Relaxed surfaces of Ir3Ge (I4/mcm)

Miller indices refer to the conventional cell with roughly a = 5.3 Å, c = 8.3 Å. A slab's termination, or an adsorbate's site, needn't be the most stable one. Unless it was free, the lattice is the bulk crystal's, which may come from another functional.

A (101) slab with H added as an adsorbate (Ge4HIr12), relaxed in RPBE with the first 8 atoms held:
17
Lattice="5.344 0 0 -2.672 4.9312 0 0 0 21.6141" pbc="T T F"
Ge 2.478 4.7 5.946
Ir 3.644 2.483 6.11
Ir -0.019 4.617 6.287
Ir 1.03 1.967 6.479
Ir 4.342 0.887 8.153
Ir 2.656 3.253 8.445
Ge -0.012 3.17 8.45
Ir 1.66 0.564 8.716
Ir 1.024 4.362 10.403
Ge 2.708 1.75 10.642
Ir 0.021 1.693 10.667
Ir -1.664 4.037 10.966
Ir 1.733 2.925 12.646
Ir 2.702 0.307 12.867
Ge 0.202 0.244 13.147
Ir -0.971 2.429 13.06
H 0.244 3.546 13.756

A (101) slab with H added as an adsorbate (Ge4HIr12), relaxed in RPBE with the first 8 atoms held:
17
Lattice="5.344 0 0 -2.672 4.9312 0 0 0 21.6141" pbc="T T F"
Ge 2.478 4.7 5.946
Ir 3.644 2.483 6.11
Ir -0.019 4.617 6.287
Ir 1.03 1.967 6.479
Ir 4.342 0.887 8.153
Ir 2.656 3.253 8.445
Ge -0.012 3.17 8.45
Ir 1.66 0.564 8.716
Ir 1.025 4.354 10.396
Ir 0.018 1.679 10.681
Ge 2.687 1.739 10.682
Ir -1.664 4.022 10.947
Ir 1.666 2.982 12.655
Ir 2.644 0.274 12.857
Ge 0.136 0.278 13.111
Ir -0.944 2.535 13.074
H 2.853 1.834 13.819

A (101) slab with H added as an adsorbate (Ge4HIr12), relaxed in RPBE with the first 8 atoms held:
17
Lattice="5.344 0 0 -2.672 4.9312 0 0 0 21.6141" pbc="T T F"
Ge 2.478 4.7 5.946
Ir 3.644 2.483 6.11
Ir -0.019 4.617 6.287
Ir 1.03 1.967 6.479
Ir 4.342 0.887 8.153
Ir 2.656 3.253 8.445
Ge -0.012 3.17 8.45
Ir 1.66 0.564 8.716
Ir 1.008 4.367 10.41
Ir -0.004 1.7 10.65
Ge 2.651 1.755 10.696
Ir -1.697 4.022 10.94
Ir 1.623 2.999 12.666
Ir 2.645 0.33 12.83
Ge 0.147 0.291 13.122
Ir -1.026 2.485 13.117
H -0.798 2.513 14.701
